Relaxed point defects in Sr3Al2O5Cu2Se2 (I4/mmm)

Each is one defect in a periodic cell, named by the atoms that it adds and removes. Nearby atoms may have rearranged, and its site needn't be the most stable one. Unless it was free, the lattice is the bulk crystal's, which may come from another functional.

One interstitial O atom (Al18Cu18O46Se18Sr27, charge -2), loosely relaxed in r2SCAN:
127
Lattice="11.4686 0 0 0 11.4686 0 5.7343 5.7343 13.7523" pbc="T T T"
Sr 5.76 5.744 0.022
Sr 9.563 5.743 0.024
Sr 5.76 9.547 0.024
Sr 9.564 9.548 0.024
Al 7.663 3.788 1.734
Al 3.804 7.646 1.731
Al 11.519 7.645 1.731
Al 7.662 11.502 1.732
Al 3.849 3.832 1.782
Al 11.476 3.832 1.781
O 7.662 5.623 1.849
O 5.639 7.645 1.849
Al 7.662 7.645 1.79
O 9.685 7.646 1.846
O 7.662 9.668 1.848
Al 3.849 11.459 1.78
Al 11.476 11.459 1.78
O 3.833 1.912 2.071
O 7.662 1.911 2.104
O 11.494 1.911 2.07
O 1.928 3.816 2.071
O 5.74 3.813 2.065
O 9.586 3.812 2.065
O 3.831 5.724 2.066
O 11.496 5.723 2.064
O 1.927 7.646 2.104
O 3.83 9.569 2.065
O 11.496 9.569 2.064
O 1.928 11.476 2.07
O 5.74 11.478 2.066
O 9.585 11.479 2.065
O 7.668 7.647 3.539
Sr 1.931 1.913 3.696
Sr 5.749 1.912 3.702
Sr 9.574 1.912 3.701
Sr 1.929 5.735 3.701
Sr 5.897 5.879 3.672
Sr 9.429 5.877 3.667
Sr 5.893 9.414 3.67
Sr 9.432 9.415 3.667
Sr 1.928 9.558 3.702
Se 3.861 3.845 5.276
Se 7.661 3.836 5.293
Se 11.463 3.85 5.278
Se 3.849 7.648 5.295
Se 11.469 7.65 5.294
Se 11.463 11.446 5.275
Se 3.862 11.452 5.278
Se 7.662 11.46 5.296
Se 7.646 7.641 6.173
Cu 13.394 3.818 6.839
Cu 13.394 11.471 6.836
Cu 3.834 13.383 6.84
Cu 11.487 13.381 6.836
Cu 5.731 3.809 6.886
Cu 9.592 3.809 6.885
Cu 3.819 5.716 6.886
Cu 11.49 5.72 6.885
Cu 13.394 7.644 6.886
Cu 3.823 9.578 6.885
Cu 11.492 9.577 6.887
Cu 5.733 11.476 6.885
Cu 9.592 11.48 6.888
Cu 7.658 13.383 6.886
Cu 7.661 5.478 7.121
Cu 5.486 7.644 7.128
Cu 9.813 7.646 7.109
Cu 7.663 9.806 7.115
Se 13.394 13.376 8.442
Se 13.391 5.715 8.463
Se 13.395 9.575 8.462
Se 5.731 13.376 8.463
Se 9.589 13.379 8.463
Se 5.667 5.655 8.591
Se 9.649 5.656 8.589
Se 5.67 9.632 8.592
Se 9.648 9.633 8.589
Sr 7.656 7.644 9.962
Sr 11.479 7.643 10.038
Sr 15.306 7.645 10.039
Sr 7.658 11.464 10.038
Sr 7.66 15.291 10.04
Sr 11.503 11.485 10.071
Sr 15.288 11.485 10.07
Sr 11.493 15.276 10.072
Sr 15.293 15.272 10.07
O 13.393 7.646 11.585
O 7.661 13.379 11.588
O 7.661 5.737 11.674
O 11.486 5.738 11.682
O 15.303 5.736 11.683
O 5.752 7.645 11.672
O 9.568 7.645 11.672
O 7.661 9.553 11.673
O 11.486 9.553 11.682
O 15.303 9.555 11.683
O 5.752 11.471 11.681
O 9.568 11.47 11.681
O 13.396 11.461 11.703
O 11.477 13.38 11.7
O 15.312 13.38 11.702
O 5.753 15.287 11.684
O 9.567 15.288 11.685
O 13.395 15.297 11.701
Al 5.749 5.734 11.958
Al 9.571 5.734 11.958
Al 13.394 5.76 11.96
Al 13.395 9.531 11.962
Al 5.75 9.556 11.959
Al 9.572 9.556 11.96
Al 5.774 13.379 11.959
Al 9.547 13.379 11.958
Al 13.394 13.38 11.999
O 5.758 5.742 13.744
O 9.565 5.742 13.744
O 13.395 5.87 13.715
Sr 7.663 7.646 13.745
Sr 11.46 7.646 13.74
Sr 15.331 7.646 13.74
O 13.396 9.421 13.717
O 5.759 9.549 13.745
O 9.565 9.549 13.746
Sr 7.662 11.443 13.741
O 5.887 13.379 13.715
O 9.437 13.38 13.714
O 13.395 13.38 13.747
Sr 7.661 15.316 13.742

One interstitial O atom (Al18Cu18O46Se18Sr27, charge -1, atomic moments summing to 0.8 μB), loosely relaxed in r2SCAN:
127
Lattice="11.4686 0 0 0 11.4686 0 5.7343 5.7343 13.7523" pbc="T T T"
Sr 1.927 1.911 0.006
Sr 5.762 5.747 0.032
Sr 9.56 5.748 0.032
O 7.661 7.646 0.03
Sr 5.762 9.543 0.031
Sr 9.56 9.544 0.029
Al 7.662 3.796 1.741
Al 3.812 7.645 1.742
Al 11.511 7.645 1.742
Al 7.661 11.495 1.742
Al 3.846 3.83 1.779
Al 11.477 3.83 1.779
Al 3.846 11.461 1.779
Al 11.477 11.461 1.78
O 7.662 5.645 1.9
O 5.661 7.646 1.901
Al 7.662 7.646 1.855
O 9.663 7.646 1.901
O 7.662 9.647 1.9
O 3.833 1.911 2.072
O 7.662 1.911 2.096
O 11.491 1.912 2.071
O 1.927 3.817 2.072
O 5.742 3.812 2.07
O 9.581 3.812 2.069
O 3.828 5.726 2.07
O 11.495 5.726 2.069
O 1.927 7.646 2.096
O 3.828 9.565 2.07
O 11.495 9.565 2.069
O 1.928 11.473 2.071
O 5.742 11.478 2.07
O 9.581 11.478 2.069
Sr 1.927 1.91 3.697
Sr 5.747 1.911 3.697
Sr 9.577 1.911 3.697
Sr 1.927 5.733 3.698
Sr 5.855 5.84 3.662
Sr 9.468 5.84 3.662
O 7.664 7.647 3.655
Sr 5.856 9.453 3.662
Sr 9.468 9.453 3.663
Sr 1.926 9.561 3.699
Se 3.854 3.84 5.273
Se 7.663 3.824 5.287
Se 11.47 3.84 5.273
Se 3.837 7.648 5.285
Se 11.484 7.65 5.288
Se 3.853 11.457 5.273
Se 7.663 11.469 5.288
Se 11.471 11.456 5.272
Se 7.655 7.642 6.052
Cu 13.395 3.813 6.846
Cu 13.395 11.477 6.845
Cu 3.829 13.382 6.846
Cu 11.492 13.382 6.845
Cu 5.727 3.794 6.874
Cu 9.597 3.795 6.875
Cu 3.808 5.713 6.876
Cu 11.507 5.713 6.873
Cu 13.395 7.644 6.888
Cu 3.811 9.583 6.875
Cu 11.508 9.583 6.876
Cu 5.727 11.491 6.873
Cu 9.597 11.492 6.876
Cu 7.658 13.38 6.885
Cu 7.662 5.491 7.057
Cu 5.504 7.647 7.058
Cu 9.81 7.645 7.053
Cu 7.66 9.795 7.053
Se 13.393 13.377 8.448
Se 5.695 5.679 8.537
Se 9.626 5.679 8.54
Se 13.392 5.723 8.464
Se 5.696 9.611 8.54
Se 9.624 9.609 8.539
Se 13.396 9.566 8.463
Se 5.739 13.379 8.463
Se 9.58 13.379 8.463
Sr 7.661 7.648 10.023
Sr 11.49 7.648 10.044
Sr 15.298 7.649 10.044
Sr 7.661 11.468 10.045
Sr 7.661 15.287 10.045
Sr 11.502 11.479 10.066
Sr 15.285 11.479 10.068
Sr 11.5 15.275 10.068
Sr 15.286 15.276 10.067
O 13.394 7.645 11.612
O 7.66 13.378 11.61
O 7.66 5.735 11.674
O 11.484 5.737 11.674
O 15.305 5.737 11.674
O 5.748 7.644 11.674
O 9.571 7.645 11.675
O 7.66 9.556 11.676
O 11.484 9.554 11.676
O 15.305 9.554 11.676
O 5.75 11.469 11.674
O 9.57 11.469 11.675
O 13.394 11.466 11.706
O 11.481 13.379 11.704
O 15.308 13.379 11.703
O 5.751 15.29 11.673
O 9.569 15.289 11.674
O 13.394 15.293 11.704
Al 5.745 5.73 11.968
Al 9.575 5.73 11.967
Al 13.394 5.75 11.961
Al 13.394 9.54 11.961
Al 5.745 9.56 11.967
Al 9.575 9.56 11.967
Al 5.765 13.379 11.962
Al 9.555 13.379 11.962
Al 13.394 13.38 12.022
O 5.754 5.738 13.748
O 9.568 5.738 13.747
O 13.395 5.836 13.722
Sr 11.467 7.645 13.745
Sr 15.324 7.645 13.745
O 13.395 9.454 13.722
O 5.754 9.552 13.747
O 9.568 9.552 13.747
Sr 7.661 11.451 13.745
O 5.853 13.38 13.723
O 9.47 13.38 13.723
Sr 7.661 15.307 13.743

One interstitial Se atom (Al18Cu18O45Se19Sr27, charge -2), relaxed in r2SCAN:
127
Lattice="11.4686 0 0 0 11.4686 0 5.7343 5.7343 13.7523" pbc="T T T"
Sr 5.752 5.739 0.012
Sr 9.555 5.738 0.012
O 7.653 7.641 0.032
Sr 5.751 9.543 0.013
Sr 9.555 9.543 0.011
Al 3.811 3.797 1.72
Al 7.654 3.775 1.714
Al 11.496 3.797 1.721
Al 3.788 7.64 1.714
Al 11.518 7.64 1.713
Al 3.812 11.482 1.72
Al 7.655 11.506 1.713
Al 11.497 11.482 1.72
Al 7.654 7.639 1.838
O 7.654 5.613 1.876
O 5.626 7.641 1.877
O 9.68 7.641 1.875
O 7.655 9.668 1.876
O 3.81 1.905 2.038
O 11.498 1.906 2.037
O 1.919 3.796 2.037
O 5.713 3.778 2.007
O 9.594 3.777 2.007
O 3.791 5.699 2.006
O 11.517 5.7 2.006
O 3.791 9.581 2.006
O 11.516 9.581 2.006
O 1.92 11.484 2.037
O 5.714 11.503 2.007
O 9.595 11.503 2.007
O 7.654 1.906 2.106
O 1.919 7.641 2.105
Sr 5.712 5.702 3.614
Sr 9.594 5.701 3.613
Sr 5.714 9.582 3.614
Sr 9.594 9.581 3.615
Sr 1.92 1.906 3.667
Sr 5.732 1.908 3.677
Sr 9.576 1.907 3.677
Sr 1.919 5.719 3.677
Sr 1.92 9.562 3.676
Se 7.657 7.642 4.211
Se 3.822 3.81 5.262
Se 7.652 3.822 5.253
Se 11.486 3.812 5.263
Se 3.832 7.644 5.253
Se 11.472 7.642 5.253
Se 3.823 11.473 5.263
Se 7.653 11.462 5.254
Se 11.486 11.475 5.266
Cu 5.69 3.782 6.875
Cu 9.614 3.782 6.873
Cu 13.388 3.811 6.863
Cu 3.794 5.68 6.873
Cu 11.509 5.679 6.872
Cu 13.387 7.637 6.855
Cu 3.796 9.602 6.874
Cu 11.507 9.602 6.876
Cu 5.692 11.496 6.873
Cu 9.615 11.494 6.876
Cu 13.389 11.464 6.863
Cu 3.825 13.376 6.863
Cu 7.651 13.378 6.855
Cu 11.477 13.377 6.865
Se 7.651 7.639 7.039
Cu 7.652 5.312 7.092
Cu 5.322 7.641 7.09
Cu 9.976 7.639 7.089
Cu 7.651 9.965 7.087
Se 13.384 13.371 8.44
Se 13.384 5.712 8.463
Se 13.386 9.561 8.461
Se 5.726 13.372 8.463
Se 9.575 13.373 8.463
Se 5.609 5.598 8.606
Se 9.698 5.594 8.607
Se 5.607 9.686 8.61
Se 9.696 9.681 8.611
Sr 7.652 7.64 9.98
Sr 11.481 7.64 10.023
Sr 15.291 7.64 10.022
Sr 7.652 11.468 10.022
Sr 7.652 15.279 10.023
Sr 11.511 11.498 10.076
Sr 15.262 11.497 10.077
Sr 11.511 15.249 10.078
Sr 15.259 15.247 10.075
O 7.652 5.719 11.648
O 5.731 7.639 11.648
O 9.572 7.64 11.648
O 13.387 7.64 11.585
O 7.652 9.56 11.648
O 7.653 13.375 11.584
O 11.487 5.726 11.672
O 15.286 5.726 11.669
O 11.487 9.554 11.672
O 15.286 9.554 11.672
O 5.738 11.474 11.671
O 9.567 11.475 11.671
O 13.387 11.464 11.728
O 11.477 13.375 11.728
O 15.297 13.374 11.728
O 5.738 15.273 11.67
O 9.566 15.274 11.672
O 13.386 15.284 11.728
Al 5.732 5.72 11.915
Al 9.573 5.72 11.915
Al 13.387 5.751 11.948
Al 13.387 9.529 11.948
Al 5.732 9.56 11.916
Al 9.573 9.56 11.916
Al 5.764 13.374 11.948
Al 9.542 13.374 11.948
Al 13.387 13.375 12.033
Sr 7.652 7.64 13.645
O 5.76 5.747 13.698
O 9.545 5.748 13.698
O 13.388 5.863 13.703
Sr 11.45 7.64 13.698
Sr 15.325 7.64 13.697
O 13.388 9.417 13.704
O 5.76 9.533 13.698
O 9.546 9.532 13.698
Sr 7.654 11.437 13.696
O 5.876 13.375 13.703
O 9.43 13.375 13.703
Sr 7.653 15.312 13.696

One interstitial Se atom (Al18Cu18O45Se19Sr27, charge -1, atomic moments summing to 0.7 μB), loosely relaxed in r2SCAN:
127
Lattice="11.4686 0 0 0 11.4686 0 5.7343 5.7343 13.7523" pbc="T T T"
O 7.653 7.641 0.01
Al 3.811 3.797 1.723
Al 7.654 3.787 1.716
Al 11.496 3.797 1.723
Al 3.8 7.64 1.716
Al 11.507 7.64 1.715
Al 3.811 11.483 1.723
Al 7.654 11.494 1.716
Al 11.496 11.483 1.722
Al 7.654 7.64 1.798
O 7.654 5.645 1.905
O 5.657 7.64 1.906
O 9.649 7.64 1.905
O 7.654 9.637 1.906
O 3.816 1.906 2.042
O 11.492 1.906 2.042
O 1.919 3.802 2.042
O 5.72 3.785 2.011
O 9.587 3.784 2.011
O 3.798 5.707 2.012
O 11.51 5.707 2.011
O 3.798 9.575 2.011
O 11.51 9.574 2.011
O 1.919 11.478 2.042
O 5.72 11.497 2.011
O 9.588 11.497 2.011
O 7.654 1.906 2.097
O 1.919 7.64 2.097
Sr 5.699 5.686 3.615
Sr 9.608 5.687 3.615
Sr 5.699 9.596 3.615
Sr 9.609 9.595 3.616
Sr 1.92 1.906 3.672
Sr 5.738 1.907 3.683
Sr 9.569 1.907 3.683
Sr 1.92 5.726 3.683
Sr 1.919 9.555 3.682
Se 7.651 7.637 4.257
Se 3.823 3.81 5.264
Se 7.657 3.848 5.274
Se 11.483 3.812 5.265
Se 3.856 7.643 5.273
Se 11.449 7.642 5.272
Se 7.654 11.438 5.273
Se 3.822 11.471 5.266
Se 11.486 11.476 5.267
Se 7.656 7.641 6.748
Cu 13.388 7.637 6.847
Cu 7.651 13.378 6.847
Cu 5.689 3.776 6.867
Cu 9.619 3.776 6.869
Cu 13.389 3.805 6.866
Cu 3.787 5.676 6.866
Cu 11.516 5.676 6.864
Cu 3.789 9.604 6.868
Cu 11.514 9.607 6.866
Cu 5.688 11.502 6.865
Cu 9.619 11.503 6.867
Cu 13.388 11.469 6.867
Cu 3.819 13.376 6.866
Cu 11.483 13.376 6.867
Cu 7.654 5.309 7.175
Cu 5.323 7.639 7.17
Cu 9.988 7.639 7.174
Cu 7.652 9.974 7.173
Se 13.384 13.37 8.445
Se 13.384 5.716 8.459
Se 13.384 9.556 8.458
Se 5.728 13.371 8.459
Se 9.571 13.373 8.46
Se 5.635 5.621 8.593
Se 9.673 5.622 8.595
Se 5.634 9.657 8.594
Se 9.671 9.658 8.596
Sr 7.652 7.639 9.964
Sr 11.489 7.64 10.036
Sr 15.283 7.64 10.034
Sr 7.652 11.477 10.037
Sr 7.652 15.27 10.035
Sr 11.504 11.492 10.061
Sr 15.267 11.491 10.062
Sr 11.504 15.254 10.061
Sr 15.266 15.253 10.059
O 7.652 5.728 11.635
O 5.739 7.64 11.635
O 9.563 7.639 11.635
O 13.386 7.64 11.605
O 7.652 9.551 11.636
O 7.652 13.374 11.605
O 11.484 5.726 11.666
O 15.289 5.726 11.665
O 11.484 9.554 11.668
O 15.289 9.554 11.667
O 5.738 11.471 11.667
O 9.566 11.472 11.668
O 13.386 11.464 11.706
O 11.477 13.375 11.706
O 15.297 13.374 11.706
O 5.737 15.276 11.666
O 9.566 15.276 11.667
O 13.386 15.284 11.706
Al 5.735 5.723 11.917
Al 9.569 5.724 11.918
Al 13.387 5.744 11.947
Al 13.387 9.536 11.948
Al 5.736 9.557 11.919
Al 9.569 9.556 11.918
Al 5.756 13.374 11.947
Al 9.549 13.374 11.947
Al 13.387 13.375 12.01
O 5.76 5.747 13.7
O 9.545 5.748 13.7
O 13.388 5.832 13.705
Sr 7.653 7.64 13.651
Sr 11.456 7.64 13.704
Sr 15.318 7.64 13.703
O 13.387 9.448 13.706
O 5.761 9.532 13.701
O 9.545 9.532 13.701
Sr 7.653 11.443 13.703
Sr 11.482 11.469 13.747
Sr 15.293 11.469 13.747
O 5.845 13.375 13.705
O 9.461 13.375 13.706
Sr 7.653 15.306 13.703
Sr 11.482 15.28 13.748
Sr 15.293 15.28 13.746

One interstitial Sr atom (Al18Cu18O45Se18Sr28, charge +2), loosely relaxed in r2SCAN:
127
Lattice="11.4686 0 0 0 11.4686 0 5.7343 5.7343 13.7523" pbc="T T T"
O 7.693 3.823 0.005
O 11.42 3.822 0.006
O 3.822 7.695 0.005
O 3.823 11.422 0.005
Al 3.822 3.821 1.728
Al 7.626 7.626 1.75
Al 11.489 7.625 1.75
Al 7.636 3.822 1.759
Al 11.478 3.821 1.759
Al 3.823 7.635 1.758
Al 3.823 11.478 1.76
Al 7.627 11.487 1.751
Al 11.487 11.487 1.752
O 3.824 1.912 2.047
O 1.912 3.82 2.046
O 5.733 3.821 2.045
O 3.823 5.732 2.044
O 9.558 7.635 2.044
O 7.636 9.556 2.047
O 11.479 9.557 2.047
O 9.557 11.478 2.05
O 7.641 1.912 2.068
O 11.474 1.912 2.069
O 9.557 3.821 2.073
O 7.639 5.733 2.066
O 11.476 5.732 2.066
O 1.913 7.639 2.068
O 5.732 7.639 2.066
O 3.824 9.558 2.072
O 1.913 11.474 2.067
O 5.734 11.474 2.068
Sr 9.558 9.555 3.488
Sr 9.557 1.933 3.604
Sr 9.557 5.712 3.595
Sr 1.935 9.557 3.598
Sr 5.712 9.556 3.599
Sr 1.922 1.921 3.665
Sr 5.725 1.921 3.664
Sr 1.924 5.721 3.663
Sr 5.723 5.722 3.663
Se 3.823 3.821 5.237
Se 7.639 3.822 5.259
Se 11.479 3.822 5.259
Se 3.822 7.637 5.257
Se 7.616 7.613 5.314
Se 11.5 7.612 5.315
Se 3.825 11.479 5.26
Se 7.622 11.488 5.322
Se 11.495 11.49 5.321
Cu 9.56 6.674 6.443
Cu 6.699 9.549 6.448
Cu 12.421 9.549 6.446
Cu 9.558 12.393 6.459
Sr 9.561 9.533 6.633
Cu 5.658 3.818 6.856
Cu 13.461 3.818 6.857
Cu 9.558 3.859 6.863
Cu 3.822 5.649 6.858
Cu 7.477 5.582 6.933
Cu 11.635 5.572 6.941
Cu 3.816 9.565 6.863
Cu 5.573 11.62 6.942
Cu 13.54 11.625 6.938
Cu 3.824 13.457 6.859
Cu 7.504 13.554 6.948
Cu 11.611 13.556 6.95
Cu 5.542 7.503 6.965
Cu 13.571 7.501 6.966
Se 5.7 5.699 8.512
Se 9.556 5.722 8.541
Se 13.414 5.7 8.515
Se 5.712 9.558 8.532
Se 13.398 9.559 8.535
Se 5.705 13.412 8.51
Se 9.559 13.411 8.526
Se 13.412 13.412 8.511
Se 9.557 9.565 9.29
Sr 7.602 7.607 10.118
Sr 11.508 7.608 10.118
Sr 15.291 7.638 10.084
Sr 7.606 11.511 10.116
Sr 11.505 11.51 10.115
Sr 15.292 11.478 10.08
Sr 7.636 15.295 10.081
Sr 11.477 15.294 10.081
Sr 15.292 15.291 10.081
O 7.631 5.712 11.704
O 11.482 5.713 11.703
O 15.29 5.723 11.691
O 5.709 7.633 11.704
O 13.402 7.633 11.703
O 15.291 9.559 11.665
O 5.711 11.483 11.702
O 13.401 11.483 11.701
O 7.632 13.405 11.7
O 11.48 13.404 11.701
O 15.291 13.392 11.691
O 5.721 15.292 11.691
O 9.556 15.293 11.665
O 13.391 15.291 11.69
O 9.556 7.59 11.76
O 7.588 9.558 11.761
O 11.524 9.559 11.761
O 9.555 11.526 11.762
Al 9.556 9.558 11.897
Al 5.726 5.729 11.986
Al 9.556 5.725 11.993
Al 13.386 5.728 11.986
Al 5.723 9.558 11.993
Al 13.39 9.558 11.992
Al 5.728 13.388 11.985
Al 9.556 13.392 11.992
Al 13.385 13.387 11.985
Sr 15.291 7.647 13.724
Sr 7.663 7.663 13.708
Sr 11.45 7.664 13.708
O 9.556 9.555 13.712
Sr 7.664 11.45 13.709
Sr 11.449 11.45 13.709
Sr 15.291 11.469 13.72
O 5.734 13.383 13.748
O 13.381 13.382 13.748
Sr 7.646 15.292 13.721
Sr 11.468 15.292 13.721
Sr 15.291 15.29 13.703
O 13.383 17.2 13.75
O 17.198 5.732 13.75

One interstitial Sr atom (Al18Cu18O45Se18Sr28, charge +1, atomic moments summing to 0.5 μB), loosely relaxed in r2SCAN:
127
Lattice="11.4686 0 0 0 11.4686 0 5.7343 5.7343 13.7523" pbc="T T T"
O 7.691 3.824 0.005
O 11.422 3.822 0.005
O 3.822 7.691 0.005
O 3.822 11.423 0.005
O 11.458 11.459 -0.001
Al 3.822 3.822 1.732
Al 7.635 3.822 1.761
Al 11.478 3.822 1.761
Al 3.822 7.635 1.761
Al 7.628 7.628 1.752
Al 11.486 7.628 1.752
Al 3.823 11.478 1.761
Al 7.628 11.485 1.753
Al 11.485 11.485 1.753
O 3.823 1.912 2.043
O 1.912 3.822 2.043
O 5.733 3.822 2.043
O 3.822 5.732 2.043
O 7.641 1.91 2.059
O 11.473 1.91 2.06
O 9.556 3.822 2.066
O 7.641 5.735 2.061
O 11.474 5.735 2.06
O 1.91 7.64 2.06
O 5.734 7.64 2.061
O 9.557 7.637 2.05
O 3.823 9.557 2.066
O 7.638 9.556 2.052
O 11.476 9.557 2.052
O 1.91 11.473 2.06
O 5.736 11.473 2.059
O 9.557 11.475 2.053
Sr 9.557 9.556 3.507
Sr 9.557 1.935 3.61
Sr 9.557 5.711 3.61
Sr 1.935 9.557 3.61
Sr 5.71 9.557 3.609
Sr 1.917 1.918 3.662
Sr 5.729 1.916 3.667
Sr 1.916 5.728 3.667
Sr 5.727 5.727 3.664
Se 3.822 3.823 5.225
Se 7.618 3.822 5.225
Se 11.497 3.819 5.227
Se 3.823 7.617 5.223
Se 3.82 11.498 5.225
Se 7.626 7.625 5.343
Se 11.487 7.627 5.343
Se 7.628 11.486 5.34
Se 11.488 11.488 5.341
Cu 9.556 6.639 6.441
Cu 6.645 9.553 6.436
Cu 12.467 9.556 6.439
Cu 9.559 12.46 6.438
Sr 9.555 9.552 6.637
Cu 5.657 3.82 6.843
Cu 9.558 3.845 6.838
Cu 13.461 3.821 6.846
Cu 3.822 5.653 6.845
Cu 3.824 9.562 6.835
Cu 3.824 13.459 6.845
Cu 7.479 5.565 6.924
Cu 11.632 5.558 6.93
Cu 5.542 7.496 6.946
Cu 13.573 7.497 6.942
Cu 5.558 11.625 6.931
Cu 13.554 11.627 6.931
Cu 7.498 13.564 6.938
Cu 11.62 13.565 6.942
Se 5.703 5.7 8.506
Se 13.414 5.703 8.508
Se 5.705 13.412 8.506
Se 13.415 13.412 8.507
Se 9.561 5.722 8.575
Se 5.722 9.558 8.57
Se 13.4 9.557 8.568
Se 9.558 13.399 8.563
Se 9.557 9.557 9.305
Sr 7.606 7.606 10.113
Sr 11.508 7.607 10.114
Sr 15.292 7.641 10.08
Sr 7.608 11.508 10.113
Sr 11.506 11.507 10.112
Sr 15.292 11.474 10.078
Sr 7.641 15.293 10.078
Sr 11.474 15.292 10.078
Sr 15.292 15.291 10.075
O 7.627 5.711 11.711
O 11.486 5.711 11.712
O 15.291 5.72 11.688
O 5.71 7.628 11.711
O 13.403 7.628 11.712
O 15.291 9.557 11.678
O 5.711 11.486 11.71
O 13.402 11.486 11.709
O 7.628 13.404 11.71
O 11.485 13.403 11.709
O 15.291 13.393 11.688
O 5.72 15.291 11.688
O 9.557 15.291 11.678
O 13.393 15.29 11.687
O 9.556 7.591 11.772
O 7.591 9.557 11.772
O 11.522 9.557 11.772
O 9.556 11.522 11.772
Al 9.556 9.557 11.902
Al 5.726 5.726 11.988
Al 9.557 5.725 11.989
Al 13.388 5.726 11.987
Al 5.725 9.557 11.989
Al 13.389 9.557 11.99
Al 5.727 13.388 11.987
Al 9.557 13.389 11.99
Al 13.387 13.388 11.987
Sr 15.291 7.649 13.725
Sr 7.662 7.662 13.709
Sr 11.45 7.663 13.711
O 9.556 9.556 13.717
Sr 7.663 11.45 13.711
Sr 11.45 11.45 13.71
Sr 15.291 11.465 13.724
Sr 7.649 15.291 13.725
Sr 11.464 15.291 13.724
Sr 15.291 15.29 13.707
O 13.388 13.388 13.75
O 17.194 13.389 13.75
O 13.391 17.191 13.751

One interstitial Cu atom (Al18Cu19O45Se18Sr27, charge +1), loosely relaxed in r2SCAN:
127
Lattice="11.4686 0 0 0 11.4686 0 5.7343 5.7343 13.7523" pbc="T T T"
Al 7.63 7.63 1.748
Al 11.485 7.629 1.747
Al 7.629 11.485 1.747
Al 11.485 11.485 1.748
Al 3.822 3.822 1.774
Al 7.642 3.823 1.768
Al 11.473 3.823 1.768
Al 3.823 7.641 1.768
Al 3.823 11.473 1.767
O 9.558 7.631 2.031
O 7.631 9.558 2.031
O 11.485 9.558 2.031
O 9.557 11.485 2.031
O 3.824 1.911 2.064
O 7.643 1.912 2.072
O 11.471 1.911 2.073
O 1.911 3.823 2.066
O 5.735 3.823 2.064
O 9.557 3.824 2.068
O 3.824 5.735 2.063
O 7.642 5.735 2.072
O 11.472 5.735 2.072
O 1.911 7.643 2.07
O 5.735 7.643 2.071
O 3.823 9.558 2.064
O 1.911 11.471 2.072
O 5.735 11.471 2.071
Sr 9.558 9.558 3.498
Sr 1.921 1.917 3.696
Sr 5.728 1.916 3.697
Sr 9.555 1.918 3.686
Sr 1.92 5.733 3.697
Sr 5.727 5.73 3.697
Sr 9.557 5.732 3.685
Sr 1.919 9.555 3.685
Sr 5.728 9.557 3.684
Se 3.824 3.826 5.28
Se 7.651 3.827 5.272
Se 11.469 3.823 5.27
Se 3.826 7.65 5.274
Se 7.675 7.673 5.332
Se 11.441 7.673 5.332
Se 7.672 11.444 5.332
Se 11.446 11.447 5.33
Se 3.822 11.474 5.269
Cu 9.552 9.551 6.264
Cu 5.715 3.821 6.867
Cu 9.561 3.824 6.863
Cu 13.401 3.821 6.867
Cu 3.821 5.716 6.868
Cu 7.6 5.673 6.881
Cu 11.515 5.674 6.878
Cu 9.558 7.281 6.865
Cu 5.674 7.6 6.881
Cu 13.443 7.602 6.881
Cu 3.824 9.562 6.862
Cu 7.282 9.559 6.862
Cu 11.823 9.56 6.867
Cu 5.673 11.517 6.877
Cu 13.443 11.513 6.878
Cu 9.558 11.823 6.865
Cu 3.819 13.403 6.867
Cu 7.601 13.445 6.882
Cu 11.512 13.444 6.878
Se 5.728 5.726 8.46
Se 9.557 5.684 8.531
Se 13.384 5.726 8.46
Se 5.688 9.558 8.531
Se 13.433 9.561 8.531
Se 5.724 13.383 8.46
Se 9.562 13.431 8.53
Se 13.381 13.382 8.459
Se 9.557 9.556 8.58
Sr 7.644 7.641 10.042
Sr 11.467 7.638 10.044
Sr 7.642 11.473 10.043
Sr 11.469 11.475 10.044
Sr 15.29 15.291 10.031
Sr 15.29 7.627 10.056
Sr 15.291 11.487 10.057
Sr 7.629 15.289 10.057
Sr 11.483 15.291 10.058
O 7.644 5.733 11.677
O 11.468 5.732 11.678
O 15.29 5.728 11.681
O 5.732 7.645 11.677
O 9.555 7.643 11.685
O 13.379 7.644 11.676
O 7.642 9.557 11.683
O 11.469 9.556 11.683
O 15.29 9.557 11.682
O 5.732 11.469 11.677
O 9.555 11.47 11.684
O 13.38 11.468 11.676
O 7.644 13.381 11.677
O 11.468 13.381 11.677
O 15.29 13.387 11.682
O 5.726 15.291 11.68
O 9.556 15.29 11.684
O 13.386 15.29 11.681
Al 5.74 5.741 11.968
Al 9.556 5.733 11.967
Al 13.372 5.741 11.967
Al 5.732 9.557 11.968
Al 9.555 9.556 11.967
Al 13.379 9.557 11.968
Al 5.74 13.373 11.967
Al 9.556 13.38 11.968
Al 13.372 13.373 11.968
O 5.745 5.746 13.737
O 9.557 5.734 13.746
O 13.369 5.746 13.737
Sr 7.654 7.655 13.727
Sr 11.459 7.655 13.726
Sr 15.291 7.651 13.737
O 5.733 9.557 13.747
O 9.556 9.557 13.749
O 13.38 9.557 13.746
Sr 7.654 11.459 13.726
Sr 11.46 11.459 13.725
Sr 15.291 11.464 13.736
O 5.745 13.369 13.736
O 9.557 13.38 13.746
O 13.368 13.368 13.737
Sr 7.649 15.291 13.735
Sr 11.465 15.291 13.735
Sr 15.291 15.291 13.68
